Relaxed structures: W(110) on W-ended WC(0001) (tungsten carbide structure)

The metal film is strained to fit the substrate, and the learned potential PET-MAD placed it. DFT then relaxed the substrate's upper half and the film's two nearest planes, with the rest of the film rigid.

The substrate's slab alone (39 C and 39 W atoms), relaxed in r2SCAN+rVV10:
78
Lattice="5.8134 5.0345 0 -10.1734 7.5518 0 0 0 26.9671" pbc="T T F"
C -2.913 3.357 5.5
C -0.007 3.357 5.5
C 2.9 3.357 5.5
C -7.273 5.874 5.5
C -4.367 5.874 5.5
C -1.46 5.874 5.5
C 1.447 5.874 5.5
C 4.353 5.874 5.5
C -8.727 8.392 5.5
C -5.82 8.392 5.5
C -2.913 8.392 5.5
C -0.007 8.392 5.5
C -4.367 10.909 5.5
W -1.456 2.518 6.59
W 1.45 2.518 6.59
W -5.817 5.036 6.59
W -2.91 5.036 6.59
W -0.003 5.036 6.59
W 2.903 5.036 6.59
W 5.81 5.036 6.59
W -7.27 7.553 6.59
W -4.363 7.553 6.59
W -1.457 7.553 6.59
W 1.45 7.553 6.59
W -5.817 10.07 6.59
W -2.91 10.07 6.59
C -2.907 3.356 8.089
C 0 3.356 8.089
C 2.907 3.356 8.089
C -7.267 5.874 8.089
C -4.36 5.874 8.089
C -1.453 5.874 8.089
C 1.453 5.874 8.089
C 4.36 5.874 8.089
C -8.72 8.391 8.089
C -5.813 8.391 8.089
C -2.907 8.391 8.089
C 0 8.391 8.089
C -4.36 10.908 8.089
W -1.455 2.517 9.462
W 1.452 2.517 9.462
W -5.815 5.035 9.462
W -2.908 5.035 9.462
W -0.002 5.035 9.462
W 2.905 5.035 9.462
W 5.812 5.035 9.462
W -7.268 7.552 9.462
W -4.362 7.552 9.462
W -1.455 7.552 9.462
W 1.452 7.552 9.462
W -5.815 10.069 9.462
W -2.908 10.069 9.462
C -2.909 3.356 10.906
C -0.002 3.356 10.906
C 2.905 3.356 10.906
C -7.269 5.874 10.906
C -4.362 5.874 10.906
C -1.455 5.874 10.906
C 1.452 5.874 10.906
C 4.358 5.874 10.906
C -8.722 8.391 10.906
C -5.815 8.391 10.906
C -2.909 8.391 10.906
C -0.002 8.391 10.906
C -4.362 10.908 10.906
W -1.456 2.517 12.261
W 1.451 2.517 12.261
W -5.816 5.034 12.261
W -2.909 5.034 12.261
W -0.003 5.034 12.261
W 2.904 5.034 12.261
W 5.811 5.034 12.261
W -7.269 7.552 12.261
W -4.363 7.552 12.261
W -1.456 7.552 12.261
W 1.451 7.552 12.261
W -5.816 10.069 12.261
W -2.909 10.069 12.261

The strained film alone (56 W atoms), relaxed in r2SCAN+rVV10:
56
Lattice="5.8134 5.0345 0 -10.1734 7.5518 0 0 0 26.9671" pbc="T T F"
W -2.018 1.891 14.578
W 1.096 2.25 14.578
W -3.783 3.869 14.578
W -0.669 4.228 14.578
W 2.446 4.588 14.578
W 5.56 4.947 14.578
W -5.548 5.846 14.578
W -2.433 6.206 14.578
W 0.681 6.566 14.578
W -7.312 7.824 14.578
W -4.198 8.184 14.578
W -1.084 8.543 14.578
W -5.963 10.162 14.578
W -2.849 10.521 14.578
W -0.452 2.071 16.785
W 2.662 2.431 16.785
W -2.217 4.049 16.785
W 0.897 4.409 16.785
W 4.012 4.768 16.785
W -7.096 5.667 16.785
W -3.982 6.027 16.785
W -0.868 6.386 16.785
W 2.247 6.746 16.785
W -8.861 7.645 16.785
W -5.747 8.005 16.785
W -2.632 8.364 16.785
W 0.482 8.724 16.785
W -4.397 10.342 16.785
W -2.009 1.891 19.066
W 1.105 2.25 19.066
W -3.774 3.868 19.066
W -0.66 4.228 19.066
W 2.455 4.588 19.066
W 5.569 4.947 19.066
W -5.539 5.846 19.066
W -2.424 6.206 19.066
W 0.69 6.565 19.066
W -7.304 7.824 19.066
W -4.189 8.184 19.066
W -1.075 8.543 19.066
W -5.954 10.162 19.066
W -2.84 10.521 19.066
W -0.452 2.07 21.301
W 2.662 2.43 21.301
W -2.217 4.048 21.301
W 0.898 4.408 21.301
W 4.012 4.767 21.301
W -7.096 5.666 21.301
W -3.982 6.026 21.301
W -0.867 6.386 21.301
W 2.247 6.745 21.301
W -8.861 7.644 21.301
W -5.746 8.004 21.301
W -2.632 8.364 21.301
W 0.482 8.723 21.301
W -4.397 10.341 21.301
